Relaxed surfaces of Au7Ga4Ni12 (C2/m)

Miller indices refer to the conventional cell with roughly a = 8.7 Å, b = 5.0 Å, c = 14.7 Å, beta = 90.1°. A slab's termination, or an adsorbate's site, needn't be the most stable one. Unless it was free, the lattice is the bulk crystal's, which may come from another functional.

A (001) slab (14 Au, 8 Ga and 24 Ni atoms, net moment 7.9 μB), relaxed in r2SCAN:
46
Lattice="4.9602 0 0 -0.0431 8.5662 0 0 0 29.3228" pbc="T T F"
Au 1.222 2.174 7.194
Au 0.042 0.02 8.888
Au 2.358 4.305 8.854
Au 4.879 5.77 9.271
Au 2.43 7.104 9.293
Au 2.526 1.355 9.383
Au 4.837 2.953 9.386
Ga 4.913 0.032 11.547
Ga 2.413 4.297 11.534
Ni 2.435 0.028 11.629
Ni 1.188 2.164 11.636
Ni 3.665 2.167 11.631
Ni 4.892 4.312 11.621
Ni 1.154 6.441 11.596
Ni 3.647 6.44 11.599
Ni 1.189 0.737 13.644
Ni 2.426 2.885 13.648
Ni 1.178 5.017 13.623
Ni 3.645 5.016 13.631
Ga 2.401 7.158 13.636
Ni 4.88 7.169 13.618
Ni 3.682 0.735 13.651
Ga 4.903 2.881 13.665
Ni 4.916 1.444 15.705
Ga 2.435 1.454 15.687
Ni 1.192 3.597 15.691
Ni 3.658 3.596 15.7
Ni 2.411 5.727 15.675
Ga 4.894 5.732 15.658
Ni 1.155 7.877 15.672
Ni 3.647 7.876 15.679
Ni 2.445 0.019 17.694
Ni 1.189 2.172 17.724
Ni 3.682 2.171 17.727
Ni 4.905 4.3 17.702
Ni 1.171 6.445 17.692
Ni 3.648 6.448 17.687
Ga 4.927 0.014 17.776
Ga 2.423 4.316 17.788
Au 0 5.66 19.937
Au 2.31 7.258 19.94
Au 2.407 1.508 20.03
Au 4.918 2.842 20.052
Au 4.838 0.026 20.435
Au 2.479 4.308 20.469
Au 3.615 6.438 22.129

A (001) slab with CO2H added as an adsorbate (14 Au, 1 C, 8 Ga, 1 H, 24 Ni and 2 O atoms, net moment 7.8 μB), relaxed in r2SCAN with the first 39 atoms held:
50
Lattice="4.9602 0 0 -0.0431 8.5662 0 0 0 29.3228" pbc="T T F"
Au 1.222 2.174 5.944
Au 0.042 0.02 7.638
Au 2.358 4.305 7.604
Au 4.879 5.77 8.021
Au 2.43 7.104 8.043
Au 2.526 1.355 8.133
Au 4.837 2.953 8.136
Ga 4.913 0.032 10.297
Ga 2.413 4.297 10.284
Ni 1.154 6.441 10.346
Ni 3.647 6.44 10.349
Ni 2.435 0.028 10.379
Ni 1.188 2.164 10.386
Ni 3.665 2.167 10.381
Ni 4.892 4.312 10.371
Ni 1.189 0.737 12.394
Ni 3.682 0.735 12.401
Ni 2.426 2.885 12.398
Ga 4.903 2.881 12.415
Ni 1.178 5.017 12.373
Ni 3.645 5.016 12.381
Ga 2.401 7.158 12.386
Ni 4.88 7.169 12.368
Ga 2.435 1.454 14.437
Ni 1.192 3.597 14.441
Ni 2.411 5.727 14.425
Ga 4.894 5.732 14.408
Ni 1.155 7.877 14.422
Ni 3.647 7.876 14.429
Ni 4.916 1.444 14.455
Ni 3.658 3.596 14.45
Ni 2.445 0.019 16.444
Ni 1.171 6.445 16.442
Ni 3.648 6.448 16.437
Ga 4.927 0.014 16.526
Ni 1.189 2.172 16.474
Ni 3.682 2.171 16.477
Ga 2.423 4.316 16.538
Ni 4.905 4.3 16.452
Au 2.387 7.185 18.71
Au 2.437 1.47 18.772
Au 4.928 2.876 18.777
Au 4.923 5.703 18.752
Au 4.923 0.058 19.142
Au 2.454 4.301 19.118
Au 3.83 6.832 21.03
C 3.462 6.46 22.999
H 0.386 6.382 23.417
O 2.314 6.398 23.365
O 4.469 6.297 23.839

A (001) slab (14 Au, 8 Ga and 24 Ni atoms, net moment 7.9 μB), relaxed in r2SCAN with the first 39 atoms held:
46
Lattice="4.9602 0 0 -0.0431 8.5662 0 0 0 29.3228" pbc="T T F"
Au 1.222 2.174 5.944
Au 0.042 0.02 7.638
Au 2.358 4.305 7.604
Au 4.879 5.77 8.021
Au 2.43 7.104 8.043
Au 2.526 1.355 8.133
Au 4.837 2.953 8.136
Ga 4.913 0.032 10.297
Ga 2.413 4.297 10.284
Ni 1.154 6.441 10.346
Ni 3.647 6.44 10.349
Ni 2.435 0.028 10.379
Ni 1.188 2.164 10.386
Ni 3.665 2.167 10.381
Ni 4.892 4.312 10.371
Ni 1.189 0.737 12.394
Ni 3.682 0.735 12.401
Ni 2.426 2.885 12.398
Ga 4.903 2.881 12.415
Ni 1.178 5.017 12.373
Ni 3.645 5.016 12.381
Ga 2.401 7.158 12.386
Ni 4.88 7.169 12.368
Ga 2.435 1.454 14.437
Ni 1.192 3.597 14.441
Ni 2.411 5.727 14.425
Ga 4.894 5.732 14.408
Ni 1.155 7.877 14.422
Ni 3.647 7.876 14.429
Ni 4.916 1.444 14.455
Ni 3.658 3.596 14.45
Ni 2.445 0.019 16.444
Ni 1.171 6.445 16.442
Ni 3.648 6.448 16.437
Ga 4.927 0.014 16.526
Ni 1.189 2.172 16.474
Ni 3.682 2.171 16.477
Ga 2.423 4.316 16.538
Ni 4.905 4.3 16.452
Au 4.93 5.669 18.708
Au 2.348 7.197 18.702
Au 2.438 1.489 18.765
Au 4.926 2.873 18.792
Au 4.931 0.099 19.159
Au 2.465 4.305 19.154
Au 3.844 6.81 20.913

A (001) slab with CO2H added as an adsorbate (14 Au, 1 C, 8 Ga, 1 H, 24 Ni and 2 O atoms, net moment 8 μB), relaxed in r2SCAN with the first 39 atoms held:
50
Lattice="4.9602 0 0 -0.0431 8.5662 0 0 0 29.3228" pbc="T T F"
Au 1.222 2.174 5.944
Au 0.042 0.02 7.638
Au 2.358 4.305 7.604
Au 4.879 5.77 8.021
Au 2.43 7.104 8.043
Au 2.526 1.355 8.133
Au 4.837 2.953 8.136
Ga 4.913 0.032 10.297
Ga 2.413 4.297 10.284
Ni 1.154 6.441 10.346
Ni 3.647 6.44 10.349
Ni 2.435 0.028 10.379
Ni 1.188 2.164 10.386
Ni 3.665 2.167 10.381
Ni 4.892 4.312 10.371
Ni 1.189 0.737 12.394
Ni 3.682 0.735 12.401
Ni 2.426 2.885 12.398
Ga 4.903 2.881 12.415
Ni 1.178 5.017 12.373
Ni 3.645 5.016 12.381
Ga 2.401 7.158 12.386
Ni 4.88 7.169 12.368
Ga 2.435 1.454 14.437
Ni 1.192 3.597 14.441
Ni 2.411 5.727 14.425
Ga 4.894 5.732 14.408
Ni 1.155 7.877 14.422
Ni 3.647 7.876 14.429
Ni 4.916 1.444 14.455
Ni 3.658 3.596 14.45
Ni 2.445 0.019 16.444
Ni 1.171 6.445 16.442
Ni 3.648 6.448 16.437
Ga 4.927 0.014 16.526
Ni 1.189 2.172 16.474
Ni 3.682 2.171 16.477
Ga 2.423 4.316 16.538
Ni 4.905 4.3 16.452
Au 2.414 1.479 18.733
Au -0.027 5.706 18.701
Au 2.371 7.203 18.689
Au 4.907 2.88 18.775
Au 4.878 0.025 19.07
Au 2.407 4.24 19.244
Au 3.395 6.03 20.935
O 0.145 0.304 21.34
C 4.724 8.28 22.384
O 4.085 7.201 22.548
H 0.101 0.197 23.331

A (001) slab (14 Au, 8 Ga and 24 Ni atoms, net moment 7.9 μB), relaxed in r2SCAN with the first 39 atoms held:
46
Lattice="4.9602 0 0 -0.0431 8.5662 0 0 0 29.3228" pbc="T T F"
Au 1.222 2.174 5.944
Au 0.042 0.02 7.638
Au 2.358 4.305 7.604
Au 4.879 5.77 8.021
Au 2.43 7.104 8.043
Au 2.526 1.355 8.133
Au 4.837 2.953 8.136
Ga 4.913 0.032 10.297
Ga 2.413 4.297 10.284
Ni 1.154 6.441 10.346
Ni 3.647 6.44 10.349
Ni 2.435 0.028 10.379
Ni 1.188 2.164 10.386
Ni 3.665 2.167 10.381
Ni 4.892 4.312 10.371
Ni 1.189 0.737 12.394
Ni 3.682 0.735 12.401
Ni 2.426 2.885 12.398
Ga 4.903 2.881 12.415
Ni 1.178 5.017 12.373
Ni 3.645 5.016 12.381
Ga 2.401 7.158 12.386
Ni 4.88 7.169 12.368
Ga 2.435 1.454 14.437
Ni 1.192 3.597 14.441
Ni 2.411 5.727 14.425
Ga 4.894 5.732 14.408
Ni 1.155 7.877 14.422
Ni 3.647 7.876 14.429
Ni 4.916 1.444 14.455
Ni 3.658 3.596 14.45
Ni 2.445 0.019 16.444
Ni 1.171 6.445 16.442
Ni 3.648 6.448 16.437
Ga 4.927 0.014 16.526
Ni 1.189 2.172 16.474
Ni 3.682 2.171 16.477
Ga 2.423 4.316 16.538
Ni 4.905 4.3 16.452
Au -0.02 5.706 18.703
Au 2.365 7.241 18.713
Au 2.409 1.466 18.77
Au 4.895 2.856 18.784
Au 4.878 0.025 19.133
Au 2.399 4.215 19.196
Au 3.418 6.095 20.91
